Relaxed crystal structures

Na2Mn(CO3)2 (R-3), relaxed in r2SCAN+U:
{"group": "R-3", "cell": {"a": 4.985, "c": 16.76}, "sites": [["Na", "6c", 0, 0, 0.194], ["Mn", "3a", 0, 0, 0], ["C", "6c", 0, 0, 0.4128], ["O", "18f", 0.0502, 0.4436, 0.2526]]}

MnCO3 (Pnma), relaxed in r2SCAN+U:
{"group": "Pmcn", "cell": {"a": 5.027, "b": 7.123, "c": 5.549}, "sites": [["Mn", "4c", 0.25, 0.3993, 0.7771], ["C", "4c", 0.25, 0.7785, 0.9264], ["O", "4c", 0.25, 0.9547, 0.9325], ["O", "8d", 0.4707, 0.6836, 0.9137]]}

Na2Mn(CO3)2 (R-3m), relaxed in r2SCAN+U:
{"group": "R-3m", "cell": {"a": 5.042, "c": 16.815}, "sites": [["Na", "6c", 0, 0, 0.205], ["Mn", "3a", 0, 0, 0], ["C", "6c", 0, 0, 0.4154], ["O", "18h", 0.4804, 0.5196, 0.2498]]}

NaMn(CO3)2 (P-1), relaxed in r2SCAN+U:
{"group": "P-1", "cell": {"a": 6.02, "b": 6.087, "c": 5.909, "alpha": 47.61, "beta": 45.63, "gamma": 46.55}, "sites": [["Na", "1a", 0, 0, 0], ["Mn", "1h", 0.5, 0.5, 0.5], ["C", "2i", 0.2316, 0.2517, 0.2329], ["O", "2i", 0.4836, 0.9837, 0.2651], ["O", "2i", 0.2592, 0.5032, 0.9487], ["O", "2i", 0.9344, 0.2887, 0.4943]]}
